Relaxed crystal structures

FeCo3Al4 (P4/mmm), relaxed in r2SCAN:
{"group": "P4/mmm", "cell": {"a": 5.688, "c": 2.857}, "sites": [["Fe", "1a", 0, 0, 0], ["Co", "1c", 0.5, 0.5, 0], ["Co", "2f", 0, 0.5, 0], ["Al", "4k", 0.2525, 0.2525, 0.5]]}

Ta4Fe3Co3Si2 (P-6m2), relaxed in r2SCAN:
{"group": "P-6m2", "cell": {"a": 4.807, "c": 7.698}, "sites": [["Fe", "3j", 0.8296, 0.1704, 0], ["Co", "3k", 0.1692, 0.8308, 0.5], ["Si", "2g", 0, 0, 0.2586], ["Ta", "2h", "1/3", "2/3", 0.1957], ["Ta", "2i", "2/3", "1/3", 0.3205]]}

Ta4MnFe2Co3Si2 (Amm2), relaxed in r2SCAN:
{"group": "Amm2", "cell": {"a": 7.694, "b": 4.799, "c": 8.368}, "sites": [["Mn", "2a", 0, 0, 0.83], ["Fe", "4d", 0, 0.2545, 0.0849], ["Co", "2b", 0.5, 0, 0.1693], ["Co", "4e", 0.5, 0.254, 0.9153], ["Si", "4c", 0.2586, 0, 0.001], ["Ta", "4c", 0.1942, 0, 0.3343], ["Ta", "4c", 0.3179, 0, 0.6679]]}

Mn2FeCo2 (R-3m), relaxed in r2SCAN:
{"group": "R-3m", "cell": {"a": 4.073, "c": 12.662}, "sites": [["Fe", "3a", 0, 0, 0], ["Mn", "6c", 0, 0, 0.2034], ["Co", "6c", 0, 0, 0.3969]]}

Y3Fe2Co4Si6 (C2/m), relaxed in r2SCAN:
{"group": "I2/m", "cell": {"a": 11.695, "b": 3.901, "c": 9.633, "beta": 89.99}, "sites": [["Y", "2a", 0, 0, 0], ["Y", "4i", 0.333, 0, -0.0006], ["Fe", "4i", 0.8351, 0, 0.2507], ["Co", "4i", 0.168, 0, 0.25], ["Co", "4i", 0.497, 0, 0.2489], ["Si", "4i", 0.0013, 0, 0.3688], ["Si", "4i", 0.3333, 0, 0.3695], ["Si", "4i", 0.6655, 0, 0.3682]]}

K3Fe2Co4As6 (C2/m), relaxed in r2SCAN:
{"group": "I2/m", "cell": {"a": 11.656, "b": 3.886, "c": 13.484, "beta": 90.23}, "sites": [["K", "2a", 0, 0, 0], ["K", "4i", 0.3336, 0, 0], ["Fe", "4i", 0.8313, 0, 0.2495], ["Co", "4i", 0.1668, 0, 0.2496], ["Co", "4i", 0.4977, 0, 0.25], ["As", "4i", 0.0022, 0, 0.3458], ["As", "4i", 0.3327, 0, 0.3436], ["As", "4i", 0.6634, 0, 0.3529]]}

Sc3FeCo2 (P4/mmm), relaxed in r2SCAN:
{"group": "P4/mmm", "cell": {"a": 3.136, "c": 9.849}, "sites": [["Fe", "1a", 0, 0, 0], ["Co", "2g", 0, 0, 0.3383], ["Sc", "2h", 0.5, 0.5, 0.1824], ["Sc", "1d", 0.5, 0.5, 0.5]]}
